Relaxed surfaces of TlZr7C9Hf3Sb (P-6m2)

Miller indices refer to the conventional cell with roughly a = 3.3 Å, c = 64.8 Å. A slab's termination, or an adsorbate's site, needn't be the most stable one. Unless it was free, the lattice is the bulk crystal's, which may come from another functional.

A (0001) slab (18 C, 6 Hf, 2 Sb, 2 Tl and 14 Zr atoms), relaxed in r2SCAN with the first 37 atoms held:
42
Lattice="3.3324 0 0 -1.6662 2.886 0 0 0 76.1958" pbc="T T F"
Zr 1.666 0.962 12.551
C 0 0 13.85
Zr 0 1.924 15.235
C 1.666 0.962 16.587
Hf 0 0 17.911
C 0 1.924 19.239
Hf 1.666 0.962 20.569
C 0 0 21.887
Zr 0 1.924 23.258
C 1.666 0.962 24.613
Hf 0 0 25.942
C 0 1.924 27.259
Zr 1.666 0.962 28.613
C 0 0 29.997
Zr 0 1.924 31.286
C 1.666 0.962 32.78
Zr 0 0 33.93
Tl 0 1.924 36.456
Zr 0 0 38.982
C 1.666 0.962 40.131
Zr 0 1.924 41.625
C 0 0 42.915
Zr 1.666 0.962 44.299
C 0 1.924 45.653
Hf 0 0 46.969
C 1.666 0.962 48.299
Zr 0 1.924 49.653
C 0 0 51.024
Hf 1.666 0.962 52.342
C 0 1.924 53.672
Hf 0 0 55.001
C 1.666 0.962 56.324
Zr 0 1.924 57.676
C 0 0 59.061
Zr 1.666 0.962 60.36
C 0 1.924 61.83
Zr 0 0 63.016
Sb 1.666 0.962 7.459
Zr 0 0 9.896
C 0 1.924 11.079
Sb 1.666 0.962 65.393
Tl 0 1.924 68.47

A (0001) slab (36 C, 12 Hf, 4 Sb, 4 Tl and 28 Zr atoms), relaxed in r2SCAN:
84
Lattice="3.3324 0 0 0 5.7719 0 0 0 79.4802" pbc="T T F"
Tl 1.666 5.288 8.03
Sb 1.666 0.953 10.825
Sb 0 3.828 10.787
Zr 1.666 2.876 13.169
Zr 0 5.755 13.177
C 0 1.912 14.359
C 1.666 4.796 14.366
Zr 1.666 0.95 15.832
Zr 0 3.836 15.83
C 1.666 2.874 17.13
C 0 5.76 17.13
Zr 0 1.912 18.518
Zr 1.666 4.798 18.518
C 1.666 0.95 19.866
C 0 3.836 19.866
Hf 1.666 2.874 21.196
Hf 0 5.76 21.195
C 0 1.913 22.519
C 1.666 4.799 22.519
Hf 1.666 0.951 23.854
Hf 0 3.837 23.854
C 1.666 2.875 25.17
C 0 5.761 25.17
Zr 0 1.913 26.543
Zr 1.666 4.799 26.543
C 1.666 0.951 27.897
C 0 3.837 27.897
Hf 1.666 2.875 29.225
Hf 0 5.761 29.225
C 0 1.913 30.544
C 1.666 4.799 30.544
Zr 1.666 0.951 31.896
Zr 0 3.837 31.896
C 1.666 2.875 33.282
C 0 5.761 33.282
Zr 0 1.913 34.57
Zr 1.666 4.799 34.57
C 1.666 0.951 36.066
C 0 3.837 36.066
Zr 1.666 2.875 37.215
Zr 0 5.76 37.215
Tl 0 1.912 39.74
Tl 1.666 4.798 39.74
Zr 1.666 2.874 42.265
Zr 0 5.76 42.265
C 1.666 0.951 43.414
C 0 3.837 43.414
Zr 0 1.913 44.91
Zr 1.666 4.799 44.91
C 1.666 2.875 46.198
C 0 5.761 46.198
Zr 1.666 0.951 47.584
Zr 0 3.837 47.584
C 0 1.913 48.936
C 1.666 4.799 48.936
Hf 1.666 2.875 50.255
Hf 0 5.761 50.255
C 1.666 0.951 51.583
C 0 3.837 51.583
Zr 0 1.913 52.937
Zr 1.666 4.799 52.937
C 1.666 2.875 54.31
C 0 5.761 54.31
Hf 1.666 0.951 55.627
Hf 0 3.837 55.627
C 0 1.913 56.961
C 1.666 4.799 56.961
Hf 1.666 2.874 58.285
Hf 0 5.76 58.285
C 1.666 0.95 59.614
C 0 3.836 59.614
Zr 0 1.912 60.962
Zr 1.666 4.798 60.962
C 1.666 2.874 62.351
C 0 5.76 62.35
Zr 1.666 0.95 63.65
Zr 0 3.836 63.649
C 0 1.91 65.114
C 1.666 4.798 65.121
Zr 1.666 2.87 66.303
Zr 0 5.762 66.311
Sb 1.666 0.942 68.693
Sb 0 3.839 68.656
Tl 0 2.402 71.45

A (10-19) slab (72 C, 24 Hf, 8 Sb, 8 Tl and 56 Zr atoms), relaxed in r2SCAN with the first 96 atoms held:
168
Lattice="3.3324 0 0 1.6662 69.5149 0 0 0 29.5352" pbc="T T F"
C 1.666 4.875 12.036
Zr 1.666 15.011 11.971
Zr 3.332 33.016 11.964
Zr 1.666 35.84 12.064
Tl 1.666 61.607 12.073
Zr 3.332 64.31 12.124
Zr 3.332 38.689 12.175
Hf 1.666 41.53 12.282
Hf 3.332 3.282 12.432
C 3.332 13.397 12.358
Hf 3.332 44.355 12.383
Zr 1.666 47.209 12.496
Hf 3.332 50.058 12.606
Zr 1.666 52.894 12.712
C 1.666 1.702 12.832
Hf 1.666 11.81 12.756
Zr 3.332 55.734 12.818
Sb 3.332 30.076 12.854
Zr 1.666 58.545 12.914
Zr 3.332 20.324 13.074
Sb 1.666 22.905 13.076
Zr 3.332 0.086 13.219
C 3.332 10.219 13.152
C 1.666 33.758 13.3
Tl 3.332 26.311 13.411
C 3.332 36.685 13.442
Hf 1.666 8.626 13.547
C 1.666 18.864 13.523
C 1.666 39.583 13.572
C 3.332 67.958 13.594
C 3.332 42.403 13.671
C 1.666 45.218 13.768
C 3.332 7.043 13.947
Zr 3.332 17.141 13.866
C 3.332 48.106 13.894
C 1.666 50.92 13.99
Zr 1.666 66.402 14.004
C 3.332 53.819 14.121
Zr 1.666 5.412 14.327
C 1.666 15.577 14.273
C 1.666 56.76 14.269
C 3.332 64.657 14.338
Zr 3.332 13.933 14.648
Zr 1.666 31.938 14.641
C 3.332 3.796 14.713
Zr 3.332 34.762 14.741
Tl 3.332 60.529 14.75
Zr 1.666 63.231 14.801
Zr 1.666 37.61 14.852
C 1.666 12.319 15.035
Hf 3.332 40.452 14.959
Hf 1.666 2.204 15.109
Hf 1.666 43.277 15.06
Zr 3.332 46.131 15.173
Hf 1.666 48.979 15.283
Hf 3.332 10.732 15.433
Zr 3.332 51.816 15.389
C 3.332 0.623 15.509
Sb 1.666 28.998 15.531
Zr 1.666 54.656 15.495
Zr 3.332 57.467 15.591
C 1.666 9.14 15.829
Zr 1.666 19.245 15.751
Sb 3.332 21.826 15.753
Zr 3.332 68.523 15.896
C 3.332 32.679 15.977
Tl 1.666 25.232 16.088
C 1.666 35.607 16.119
Hf 3.332 7.547 16.224
C 3.332 17.785 16.2
C 3.332 38.505 16.249
C 1.666 41.324 16.348
C 1.666 66.88 16.271
C 3.332 44.14 16.445
Zr 1.666 16.063 16.543
C 1.666 5.965 16.624
C 1.666 47.028 16.571
C 3.332 49.841 16.667
Zr 3.332 65.324 16.681
C 1.666 52.74 16.798
C 3.332 55.682 16.946
Zr 3.332 4.334 17.004
C 3.332 14.498 16.95
C 1.666 63.579 17.015
Zr 1.666 12.854 17.325
Zr 3.332 30.86 17.318
C 1.666 2.718 17.39
Zr 1.666 33.683 17.418
Tl 1.666 59.451 17.427
Zr 3.332 36.532 17.529
Zr 3.332 62.153 17.478
Hf 1.666 39.373 17.636
C 3.332 11.241 17.712
Hf 3.332 42.198 17.737
Hf 3.332 1.126 17.786
Zr 1.666 45.053 17.85
Tl 3.332 31.831 6.887
Sb 3.332 35.143 6.975
Sb 3.332 22.25 8.047
C 1.666 41.658 8.542
Zr 3.332 19.192 8.696
C 1.666 17.761 8.883
C 3.332 50.192 8.869
C 3.332 55.856 9.057
C 1.666 59.078 9.176
Zr 1.666 34.063 9.3
Zr 3.332 16.031 9.397
Zr 3.332 36.764 9.485
Zr 1.666 39.868 9.564
Hf 3.332 42.504 9.587
C 1.666 14.463 9.703
Tl 1.666 24.645 9.81
Sb 1.666 31.254 9.95
Hf 1.666 45.33 9.864
Zr 3.332 48.36 9.858
Zr 1.666 56.896 9.927
Hf 1.666 51.006 9.964
Hf 3.332 12.857 10.2
Zr 3.332 54.116 10.162
Zr 3.332 59.679 10.179
C 1.666 11.274 10.509
Zr 1.666 21.388 10.465
C 3.332 34.859 10.636
C 1.666 37.75 10.606
C 3.332 19.894 10.835
C 3.332 40.654 10.867
Hf 3.332 9.701 10.989
C 1.666 43.531 10.997
C 3.332 46.222 10.976
Zr 1.666 18.222 11.246
C 1.666 49.145 11.181
C 1.666 8.107 11.294
C 3.332 52.006 11.29
C 1.666 54.875 11.43
C 3.332 16.617 11.561
C 3.332 57.907 11.647
Zr 3.332 6.506 11.731
C 1.666 65.458 11.865
Hf 3.332 48.019 17.907
Hf 1.666 9.653 18.001
Zr 1.666 50.662 18.002
Zr 3.332 53.694 18.037
C 3.332 69.082 18.186
C 1.666 31.484 18.329
Zr 1.666 56.43 18.269
Sb 1.666 20.841 18.41
C 3.332 8.085 18.463
Zr 3.332 18.138 18.458
C 3.332 34.68 18.452
Zr 1.666 67.448 18.53
C 1.666 16.951 18.667
Hf 1.666 6.482 18.785
C 3.332 40.058 18.758
C 1.666 43.213 18.809
C 1.666 48.825 18.999
C 3.332 65.854 18.965
C 3.332 4.922 19.257
Zr 1.666 64.242 19.303
Zr 1.666 3.274 19.589
C 3.332 62.561 19.772
C 3.332 1.67 20.04
Tl 3.332 58.409 20.112
Zr 1.666 61.097 20.171
Hf 1.666 0.089 20.338
C 1.666 68.02 20.821
Zr 3.332 66.46 21.118
C 1.666 64.759 21.654
Zr 3.332 63.347 21.882

A (10-17) slab (72 C, 24 Hf, 8 Sb, 8 Tl and 56 Zr atoms), relaxed in r2SCAN with the first 73 atoms held:
168
Lattice="3.3324 0 0 1.6662 67.5707 0 0 0 27.7586" pbc="T T F"
Zr 3.332 9.717 11.643
Zr 1.666 58.036 11.66
C 3.332 16.659 11.801
Sb 1.666 26.193 11.764
Tl 3.332 29.615 11.828
Zr 3.332 55.197 11.778
Hf 1.666 52.361 11.898
Zr 1.666 1.194 11.997
Zr 3.332 23.62 11.966
Zr 3.332 49.513 12.014
Hf 1.666 46.658 12.127
C 1.666 8.137 12.156
Hf 1.666 15.108 12.324
Hf 3.332 43.834 12.251
Zr 1.666 40.993 12.369
C 1.666 22.2 12.529
Zr 3.332 38.145 12.484
C 1.666 67.051 12.468
Zr 1.666 35.322 12.608
Hf 3.332 6.582 12.677
C 3.332 13.553 12.844
Zr 3.332 20.51 13.008
C 3.332 59.174 13.024
Zr 3.332 65.667 13.042
C 1.666 56.23 13.11
C 1.666 5.037 13.201
C 3.332 53.33 13.209
Tl 1.666 62.969 13.205
C 1.666 50.517 13.336
Hf 1.666 11.996 13.365
C 3.332 47.629 13.439
C 1.666 18.983 13.538
C 1.666 44.814 13.566
Zr 3.332 3.458 13.714
Sb 1.666 32.462 13.728
C 3.332 41.996 13.691
C 1.666 39.096 13.791
C 3.332 10.451 13.889
C 3.332 36.167 13.881
Zr 3.332 17.374 14.042
C 1.666 1.85 14.218
Zr 1.666 59.983 14.286
Zr 1.666 8.855 14.397
Zr 3.332 57.173 14.414
Sb 3.332 25.33 14.518
Zr 1.666 54.334 14.532
C 1.666 15.796 14.555
Tl 1.666 28.752 14.582
Zr 1.666 22.757 14.72
Hf 3.332 51.498 14.652
Zr 3.332 0.331 14.751
Zr 1.666 48.65 14.767
C 3.332 7.275 14.91
Hf 3.332 45.796 14.881
Hf 1.666 42.972 15.005
Hf 3.332 14.245 15.078
Zr 3.332 40.13 15.123
Zr 1.666 37.282 15.238
C 3.332 66.189 15.222
C 3.332 21.337 15.283
Hf 1.666 5.719 15.43
Zr 3.332 34.459 15.362
C 1.666 12.69 15.598
Zr 1.666 19.647 15.762
C 1.666 58.311 15.778
Zr 1.666 64.804 15.796
C 3.332 55.367 15.864
C 3.332 4.175 15.955
C 1.666 52.467 15.963
Tl 3.332 62.106 15.959
Hf 3.332 11.134 16.119
C 3.332 49.655 16.09
C 1.666 46.766 16.193
Zr 3.332 22.132 7.665
C 3.332 61.06 7.72
C 1.666 57.823 7.871
C 1.666 20.734 8.02
Sb 1.666 34.389 8.04
Hf 1.666 13.542 8.077
C 1.666 52.195 8.162
C 3.332 12.2 8.381
C 3.332 43.67 8.519
Zr 3.332 58.938 8.639
Zr 3.332 19.09 8.674
Zr 1.666 61.74 8.671
Sb 3.332 27.004 8.913
Tl 1.666 30.946 8.932
Zr 1.666 10.491 9.002
C 1.666 17.543 9.092
Zr 1.666 56.201 9.142
Zr 1.666 24.526 9.193
Hf 3.332 53.092 9.19
Zr 1.666 50.446 9.291
C 3.332 8.999 9.426
Hf 1.666 44.577 9.501
Hf 3.332 47.432 9.54
Zr 3.332 41.938 9.649
Hf 3.332 16.047 9.671
C 3.332 23.047 9.722
Zr 3.332 36.118 9.821
Zr 1.666 38.893 9.836
C 1.666 0.156 9.927
C 1.666 14.404 10.028
Hf 1.666 7.42 10.051
Zr 1.666 66.591 10.219
Zr 1.666 21.406 10.3
C 3.332 57.064 10.338
C 1.666 60.069 10.26
C 1.666 54.194 10.432
Tl 3.332 63.865 10.398
C 3.332 5.915 10.467
C 1.666 48.406 10.579
C 3.332 51.336 10.552
Hf 3.332 12.843 10.687
C 3.332 19.821 10.774
C 3.332 45.726 10.81
Sb 3.332 33.355 10.9
C 3.332 39.909 10.927
C 1.666 42.84 10.909
Zr 1.666 4.323 11.049
C 1.666 11.29 11.086
C 1.666 37.045 11.09
Zr 1.666 18.275 11.34
Zr 3.332 60.799 11.449
C 3.332 2.797 11.532
C 3.332 18.044 16.219
C 3.332 43.936 16.28
Zr 1.666 2.587 16.425
Sb 3.332 31.418 16.403
C 1.666 41.107 16.47
C 1.666 9.494 16.584
C 1.666 35.216 16.577
C 3.332 38.241 16.561
Zr 1.666 16.537 16.7
C 3.332 1.031 16.986
Zr 1.666 56.416 17.023
Zr 3.332 59.164 17.037
Zr 3.332 7.999 17.066
Zr 3.332 53.39 17.227
C 3.332 15.007 17.26
Hf 1.666 50.751 17.348
Sb 1.666 24.476 17.398
Tl 3.332 27.378 17.443
Zr 3.332 47.672 17.387
Zr 3.332 21.828 17.516
Zr 3.332 67.021 17.452
C 1.666 6.383 17.64
Hf 3.332 42.216 17.647
Hf 1.666 13.461 17.715
Hf 1.666 44.955 17.744
C 1.666 20.659 17.805
Zr 1.666 39.1 17.769
Hf 3.332 4.876 18.062
C 3.332 12.167 18.096
Zr 1.666 33.514 18.118
C 1.666 65.386 18.05
Zr 3.332 36.33 18.193
C 3.332 51.641 18.369
Zr 3.332 63.954 18.561
C 1.666 3.314 18.669
C 3.332 46.069 18.656
Tl 1.666 61.273 18.722
C 1.666 42.941 18.765
C 1.666 37.442 18.997
Zr 3.332 1.803 19.089
C 3.332 34.202 19.085
C 1.666 0.143 19.758
Zr 1.666 66.328 20.094

A (10-10) slab (72 C, 24 Hf, 8 Sb, 8 Tl and 56 Zr atoms), relaxed in r2SCAN with the first 56 atoms held:
168
Lattice="3.3324 0 0 0 64.4802 0 0 0 25.5819" pbc="T T F"
Zr 0 2.526 11.348
C 0 6.459 11.348
Hf 0 10.514 11.348
C 0 14.569 11.348
Hf 0 18.545 11.348
C 0 22.606 11.348
Zr 0 26.561 11.348
Zr 0 37.92 11.348
C 0 41.875 11.348
Hf 0 45.935 11.348
C 0 49.912 11.348
Hf 0 53.966 11.348
C 0 58.021 11.348
Zr 0 61.954 11.348
Tl 1.666 0 12.31
Zr 1.666 5.169 12.31
C 1.666 9.197 12.31
Zr 1.666 13.197 12.31
C 1.666 17.216 12.31
Zr 1.666 21.221 12.31
C 1.666 25.374 12.31
Tl 1.666 32.24 12.31
C 1.666 39.106 12.31
Zr 1.666 43.26 12.31
C 1.666 47.264 12.31
Zr 1.666 51.283 12.31
C 1.666 55.283 12.31
Zr 1.666 59.311 12.31
C 0 3.675 13.272
Zr 0 7.843 13.272
C 0 11.843 13.272
Hf 0 15.887 13.272
C 0 19.868 13.272
Zr 0 23.904 13.272
Sb 0 28.956 13.272
Sb 0 35.524 13.272
Zr 0 40.576 13.272
C 0 44.612 13.272
Hf 0 48.593 13.272
C 0 52.637 13.272
Zr 0 56.637 13.272
C 0 60.805 13.272
Zr 1.666 2.526 14.234
C 1.666 6.459 14.234
Hf 1.666 10.514 14.234
C 1.666 14.569 14.234
Hf 1.666 18.545 14.234
C 1.666 22.606 14.234
Zr 1.666 26.561 14.234
Zr 1.666 37.92 14.234
C 1.666 41.875 14.234
Hf 1.666 45.935 14.234
C 1.666 49.912 14.234
Hf 1.666 53.966 14.234
C 1.666 58.021 14.234
Zr 1.666 61.954 14.234
Sb 0 28.923 7.419
Sb 0 35.557 7.419
Zr 0 7.775 7.702
Zr 0 23.933 7.655
Zr 0 40.547 7.655
Zr 0 56.705 7.702
C 0 3.563 7.775
C 0 11.662 7.789
Hf 0 15.87 7.76
C 0 19.738 7.806
C 0 44.742 7.806
Hf 0 48.61 7.76
C 0 52.819 7.789
C 0 60.917 7.775
Zr 1.666 2.505 8.359
C 1.666 6.616 8.414
C 1.666 14.733 8.432
C 1.666 22.787 8.423
Zr 1.666 26.644 8.421
Zr 1.666 37.836 8.421
C 1.666 41.693 8.423
C 1.666 49.747 8.432
C 1.666 57.864 8.414
Zr 1.666 61.975 8.359
Hf 1.666 10.566 8.567
Hf 1.666 18.64 8.561
Hf 1.666 45.84 8.561
Hf 1.666 53.914 8.567
Tl 0 32.24 8.853
Zr 0 5.068 9.346
Zr 0 59.413 9.346
Tl 0 0 9.428
C 0 9.126 9.403
Zr 0 13.151 9.356
C 0 17.173 9.44
Zr 0 21.228 9.366
C 0 25.395 9.377
C 0 39.085 9.377
Zr 0 43.252 9.366
C 0 47.307 9.44
Zr 0 51.329 9.356
C 0 55.354 9.403
Sb 1.666 28.992 10.283
Sb 1.666 35.488 10.283
C 1.666 3.681 10.38
Zr 1.666 7.807 10.436
C 1.666 11.844 10.366
C 1.666 19.885 10.377
Zr 1.666 23.926 10.413
Zr 1.666 40.555 10.413
C 1.666 44.595 10.377
C 1.666 52.636 10.366
Zr 1.666 56.673 10.436
C 1.666 60.799 10.38
Hf 1.666 15.878 10.462
Hf 1.666 48.602 10.462
Zr 0 13.208 15.134
Zr 0 21.251 15.145
Zr 0 43.229 15.145
Zr 0 51.272 15.134
Zr 0 5.144 15.17
C 0 9.185 15.211
C 0 17.205 15.2
C 0 25.384 15.201
Tl 0 32.24 15.187
C 0 39.096 15.201
C 0 47.275 15.2
C 0 55.295 15.211
Zr 0 59.336 15.17
Tl 0 0 15.277
C 1.666 3.672 16.213
Zr 1.666 7.838 16.225
C 1.666 11.905 16.182
Hf 1.666 15.923 16.183
C 1.666 19.93 16.184
Zr 1.666 23.999 16.232
Zr 1.666 40.481 16.232
C 1.666 44.55 16.184
Hf 1.666 48.557 16.183
C 1.666 52.576 16.182
Zr 1.666 56.642 16.225
C 1.666 60.808 16.213
Sb 1.666 29.047 16.329
Sb 1.666 35.433 16.329
Hf 0 10.438 17.021
Hf 0 18.476 17.015
Hf 0 46.004 17.015
Hf 0 54.042 17.021
Zr 0 2.462 17.136
C 0 14.416 17.147
C 0 50.064 17.147
Zr 0 62.018 17.136
C 0 6.299 17.168
C 0 22.448 17.164
Zr 0 26.569 17.211
Zr 0 37.911 17.211
C 0 42.032 17.164
C 0 58.181 17.168
C 1.666 9.349 17.786
C 1.666 17.371 17.774
C 1.666 25.488 17.807
C 1.666 38.992 17.807
C 1.666 47.109 17.774
C 1.666 55.131 17.786
Zr 1.666 5.132 17.923
Zr 1.666 13.269 17.865
Zr 1.666 21.29 17.876
Zr 1.666 43.19 17.876
Zr 1.666 51.211 17.865
Zr 1.666 59.348 17.923
Tl 1.666 32.24 18.016
Tl 1.666 0 18.182
